Relaxed structures from a DFT study of NH2 adsorbed on a free monolayer of WS2

They can include metastable forms and reference structures, such as a clean host or a free molecule. Learned potentials proposed many of the starting structures, and made any amorphous part.

A slab (H2NS32W16, net moment 1 μB), relaxed in r2SCAN+rVV10 with the first atom held:
51
Lattice="12.6823 0 0 -6.3411 10.9832 0 0 0 20" pbc="T T F"
S 1.585 0.915 5
S 4.754 0.916 4.998
S 7.925 0.915 4.997
S 11.097 0.917 4.997
S 0 3.662 5
S 3.17 3.661 5
S 6.339 3.662 4.998
S 9.512 3.662 4.997
S -1.587 6.407 5
S 1.585 6.406 5
S 4.756 6.407 5
S 7.927 6.408 4.997
S -3.172 9.151 4.998
S -0.001 9.151 4.997
S 3.169 9.151 4.997
S 6.342 9.152 4.998
W -0.001 1.83 6.561
W 3.17 1.831 6.562
W 6.34 1.831 6.56
W 9.511 1.831 6.559
W -1.586 4.577 6.562
W 1.585 4.576 6.563
W 4.755 4.576 6.562
W 7.926 4.577 6.558
W -3.173 7.323 6.564
W -0.001 7.322 6.562
W 3.17 7.322 6.562
W 6.343 7.32 6.562
W -4.754 10.067 6.562
W -1.586 10.067 6.558
W 1.584 10.068 6.559
W 4.754 10.069 6.557
S 1.584 0.914 8.125
S 4.756 0.914 8.123
S 7.926 0.915 8.121
S 11.095 0.915 8.122
S -0.001 3.661 8.124
S 3.17 3.661 8.125
S 6.342 3.661 8.123
S 9.51 3.661 8.122
S -1.587 6.407 8.125
S 1.584 6.407 8.124
S 4.756 6.407 8.125
S 7.926 6.403 8.124
S -3.168 9.154 8.124
S -0.002 9.153 8.122
S 3.17 9.154 8.122
S 6.339 9.153 8.117
N 7.432 8.538 10.731
H 6.5 8.204 11.006
H -5.291 9.54 10.955

A slab (H2NS32W16, net moment 1 μB), relaxed in r2SCAN+rVV10 with the first atom held:
51
Lattice="12.6823 0 0 -6.3411 10.9832 0 0 0 20" pbc="T T F"
S 1.585 0.915 5
S 4.754 0.917 4.998
S 7.925 0.916 4.997
S 11.097 0.917 4.997
S 0 3.662 5
S 3.17 3.661 5
S 6.339 3.662 4.998
S 9.512 3.662 4.998
S -1.587 6.407 5
S 1.585 6.406 5
S 4.756 6.407 5.001
S 7.927 6.408 4.998
S -3.172 9.151 4.997
S 0 9.151 4.997
S 3.169 9.151 4.997
S 6.342 9.151 4.998
W -0.001 1.831 6.562
W 3.17 1.831 6.562
W 6.34 1.831 6.56
W 9.511 1.831 6.56
W -1.586 4.577 6.562
W 1.585 4.576 6.563
W 4.755 4.576 6.563
W 7.926 4.577 6.559
W -3.173 7.322 6.564
W -0.001 7.322 6.562
W 3.17 7.322 6.562
W 6.343 7.32 6.563
W -4.754 10.067 6.562
W -1.586 10.068 6.558
W 1.584 10.068 6.559
W 4.754 10.069 6.557
S 1.585 0.914 8.125
S 4.756 0.914 8.123
S 7.926 0.915 8.121
S 11.095 0.915 8.122
S -0.001 3.661 8.124
S 3.17 3.661 8.125
S 6.342 3.661 8.123
S 9.51 3.662 8.123
S -1.587 6.407 8.125
S 1.584 6.408 8.124
S 4.756 6.408 8.125
S 7.926 6.404 8.125
S -3.168 9.154 8.123
S -0.001 9.154 8.122
S 3.17 9.154 8.122
S 6.339 9.153 8.117
N 7.451 8.582 10.739
H -5.09 9.592 10.87
H 6.489 8.44 11.068

A slab (H2NS32W16, net moment 1 μB), relaxed in r2SCAN+rVV10 with the first atom held:
51
Lattice="12.6823 0 0 -6.3411 10.9832 0 0 0 20" pbc="T T F"
S 1.585 0.915 5
S 4.756 0.915 5
S 7.928 0.916 5
S 11.096 0.917 4.997
S -0.002 3.66 4.998
S 3.172 3.66 4.996
S 6.342 3.66 4.997
S 9.512 3.66 4.997
S -1.586 6.407 5
S 1.585 6.409 4.996
S 4.757 6.407 4.997
S 7.928 6.408 4.998
S -3.17 9.153 5
S 0 9.153 5
S 3.17 9.153 4.997
S 6.343 9.153 4.998
W -0.002 1.829 6.562
W 3.171 1.831 6.561
W 6.342 1.831 6.561
W 9.513 1.832 6.564
W -1.588 4.575 6.562
W 1.587 4.577 6.556
W 4.757 4.576 6.559
W 7.928 4.576 6.558
W -3.17 7.322 6.562
W 0 7.322 6.561
W 3.171 7.323 6.559
W 6.342 7.322 6.56
W -4.756 10.068 6.562
W -1.585 10.068 6.562
W 1.586 10.068 6.561
W 4.756 10.069 6.558
S 1.585 0.916 8.124
S 4.756 0.916 8.124
S 7.927 0.916 8.125
S 11.097 0.912 8.123
S 0.002 3.663 8.116
S 3.171 3.663 8.121
S 6.342 3.662 8.122
S 9.509 3.663 8.124
S -1.585 6.406 8.125
S 1.587 6.406 8.121
S 4.756 6.407 8.121
S 7.926 6.406 8.122
S -3.171 9.153 8.125
S 0.001 9.153 8.124
S 3.172 9.153 8.122
S 6.34 9.153 8.122
N -1.045 2.998 10.736
H -0.184 2.467 10.912
H -0.796 3.946 11.041

A slab (H2NS32W16, net moment 1 μB), relaxed in r2SCAN+rVV10 with the first atom held:
51
Lattice="12.6823 0 0 -6.3411 10.9832 0 0 0 20" pbc="T T F"
S 1.58 0.92 5
S 4.752 0.922 4.999
S 7.922 0.92 5.003
S 11.091 0.921 5
S -0.006 3.667 5.001
S 3.167 3.667 5
S 6.337 3.666 5.003
S 9.507 3.666 5.003
S -1.589 6.411 5.003
S 1.581 6.412 5
S 4.75 6.412 5.003
S 7.922 6.411 5.003
S -3.176 9.156 5
S -0.003 9.156 5.001
S 3.165 9.156 5
S 6.337 9.156 5
W -0.005 1.835 6.563
W 3.166 1.836 6.562
W 6.336 1.835 6.564
W 9.507 1.835 6.565
W -1.59 4.581 6.565
W 1.581 4.582 6.562
W 4.751 4.581 6.564
W 7.922 4.581 6.565
W -3.175 7.327 6.564
W -0.002 7.325 6.566
W 3.164 7.327 6.566
W 6.336 7.327 6.564
W -4.761 10.072 6.562
W -1.591 10.074 6.559
W 1.582 10.072 6.564
W 4.751 10.072 6.561
S 1.58 0.92 8.124
S 4.75 0.919 8.124
S 7.922 0.919 8.127
S 11.093 0.919 8.125
S -0.003 3.666 8.126
S 3.165 3.666 8.125
S 6.336 3.666 8.127
S 9.507 3.666 8.128
S -1.589 6.412 8.128
S 1.581 6.409 8.128
S 4.75 6.412 8.128
S 7.921 6.412 8.127
S -3.175 9.158 8.124
S -0.007 9.158 8.12
S 3.169 9.159 8.125
S 6.336 9.158 8.125
N 1.113 8.641 10.75
H 1.337 9.64 10.828
H 0.151 8.594 11.107
